Relaxed structures: P63/mmc TlInS2(10-12) on R-3m NaInS2(10-14)

1 cell of TlInS2(10-12) on 2 of NaInS2(10-14), with [1-210] along [1-210]; the film is strained by −0.9% and −3.0% in the plane and +1.8% along its normal. The learned potential PET-MAD placed the film on the substrate, for up to three pairs of terminations. DFT then relaxed up to 6 Å on each side of the interface, with the rest of the substrate held and the rest of the film rigid, and the same atoms of each slab alone.

The interface (30 In, 14 Na, 60 S and 16 Tl atoms), relaxed in r2SCAN+rVV10:
120
Lattice="3.8076 0 0 0 15.8037 0 0 0 57.6" pbc="T T F"
S 1.908 6.941 6.958
S 1.908 14.843 6.958
Na 0.003 4.764 7.118
Na 0.003 12.666 7.118
S 1.902 2.556 7.257
S 1.902 10.458 7.257
In 0.003 0.693 7.393
In 0.003 8.595 7.393
S 0 0.837 9.929
In 1.904 2.686 9.906
Na 1.904 6.601 9.867
S 0 8.739 9.929
In 1.904 10.588 9.906
Na 1.904 14.502 9.867
S 0 4.488 9.998
S 0 12.389 9.998
S 1.904 2.686 12.565
S 1.904 10.588 12.565
Na 0 0.563 12.664
In 0 4.514 12.664
Na 0 8.465 12.664
In 0 12.416 12.664
S 1.904 6.342 12.763
S 1.904 14.243 12.763
S 0 4.521 15.305
S 0 12.422 15.305
Na 1.904 2.398 15.404
In 1.904 6.348 15.404
Na 1.904 10.299 15.404
In 1.904 14.25 15.404
S 0 0.275 15.503
S 0 8.176 15.503
S 1.904 6.355 18.045
S 1.904 14.257 18.045
In 0 0.281 18.144
Na 0 4.232 18.144
In 0 8.183 18.144
Na 0 12.134 18.144
S 1.904 2.109 18.243
S 1.904 10.011 18.243
S 0.017 8.174 20.745
S 3.788 0.326 20.848
In 1.932 10.035 20.81
In 1.873 2.115 20.912
S 3.765 4.005 20.948
Na 1.894 6.138 20.931
S 0.037 11.903 20.925
Na 1.918 13.973 21.035
S 1.974 9.945 23.311
In 3.744 4.051 23.488
In 0.065 11.732 23.54
S 1.823 2.24 23.57
Na 0.046 7.967 23.747
Na 3.677 0.057 23.997
S 1.978 13.479 23.998
S 1.852 5.709 24.111
S 0.235 10.456 26.013
Tl 0.515 13.571 26.693
S 2.52 0.482 26.855
Tl 0.579 6.037 27.142
In 0.59 1.976 27.624
In 2.196 10.136 27.633
S 2.415 3.866 27.807
S 2.283 12.244 29.012
S 0.395 9.043 29.115
Tl 2.4 15.082 29.971
S 0.505 1.751 30.162
In 2.382 3.537 30.538
In 0.415 11.324 30.587
S 0.463 5.225 30.931
Tl 2.334 7.606 31.051
S 0.441 13.53 32.01
S 2.346 10.516 32.175
Tl 0.441 0.611 33.12
S 2.344 3.054 33.206
In 0.442 4.781 33.637
In 2.346 12.683 33.636
S 2.347 6.506 34.07
Tl 0.443 8.957 34.157
S 2.345 14.849 35.101
S 0.442 11.835 35.266
Tl 2.344 1.93 36.212
S 0.44 4.373 36.297
In 2.345 6.1 36.728
In 0.442 14.002 36.728
S 0.443 7.825 37.161
Tl 2.347 10.276 37.249
S 0.441 0.364 38.192
S 2.346 13.154 38.357
Tl 0.441 3.249 39.303
S 2.344 5.692 39.389
In 0.442 7.419 39.819
In 2.346 15.321 39.819
S 2.347 9.144 40.252
Tl 0.443 11.595 40.34
S 2.345 1.683 41.284
S 0.442 14.473 41.449
Tl 2.344 4.568 42.394
S 0.44 7.011 42.48
In 0.442 0.836 42.91
In 2.345 8.738 42.911
S 0.443 10.463 43.344
Tl 2.347 12.914 43.431
S 0.441 3.002 44.375
S 2.346 15.792 44.54
Tl 0.443 5.857 45.466
S 2.344 8.325 45.649
In 2.348 2.187 45.991
In 0.444 10.053 46.001
S 2.349 11.835 46.287
Tl 0.447 14.299 46.594
S 2.343 4.431 47.37
S 0.445 1.299 47.646
Tl 2.345 7.487 48.689
S 0.441 9.791 48.661
In 2.35 11.694 48.836
In 0.451 3.466 49.035
S 0.448 13.16 49.577
Tl 2.351 0.212 50.006
S 2.356 3.207 50.633

The strained slab of P63/mmc TlInS2(10-12) alone (16 In, 32 S and 16 Tl atoms), relaxed in r2SCAN+rVV10:
64
Lattice="3.8076 0 0 0 15.8037 0 0 0 38.4" pbc="T T F"
S 0.444 10.365 6.848
Tl 0.442 13.318 7.536
S 2.345 0.346 7.89
In 2.347 10.063 8.435
In 0.441 1.824 8.612
S 2.342 3.733 8.786
Tl 0.439 5.997 8.822
S 2.345 12.232 9.829
S 0.441 9.08 10.09
Tl 2.343 15.044 10.884
S 0.439 1.686 11.17
In 2.343 3.466 11.46
In 0.441 11.332 11.476
S 0.439 5.201 11.806
Tl 2.344 7.667 11.995
S 0.439 13.533 12.93
S 2.344 10.519 13.094
Tl 0.439 0.614 14.04
S 2.342 3.057 14.126
In 0.44 4.784 14.556
In 2.344 12.686 14.556
S 2.346 6.509 14.989
Tl 0.441 8.96 15.077
S 2.343 14.852 16.021
S 0.44 11.838 16.186
Tl 2.343 1.933 17.131
S 0.439 4.376 17.217
In 2.344 6.103 17.648
In 0.44 14.005 17.648
S 0.442 7.828 18.081
Tl 2.345 10.279 18.168
S 0.439 0.367 19.112
S 2.344 13.157 19.277
Tl 0.439 3.252 20.223
S 2.342 5.695 20.308
In 0.44 7.422 20.739
In 2.344 15.324 20.739
S 2.346 9.147 21.172
Tl 0.441 11.598 21.26
S 2.343 1.686 22.203
S 0.44 14.476 22.368
Tl 2.343 4.571 23.314
S 0.439 7.014 23.4
In 0.44 0.839 23.83
In 2.344 8.741 23.83
S 0.442 10.466 24.263
Tl 2.345 12.917 24.351
S 0.439 3.005 25.295
S 2.344 15.795 25.459
Tl 0.442 5.86 26.386
S 2.342 8.328 26.569
In 2.347 2.19 26.911
In 0.442 10.056 26.921
S 2.347 11.838 27.207
Tl 0.446 14.302 27.514
S 2.342 4.434 28.29
S 0.443 1.302 28.566
Tl 2.344 7.49 29.608
S 0.44 9.794 29.581
In 2.349 11.697 29.756
In 0.449 3.469 29.954
S 0.447 13.163 30.497
Tl 2.349 0.215 30.926
S 2.354 3.21 31.553
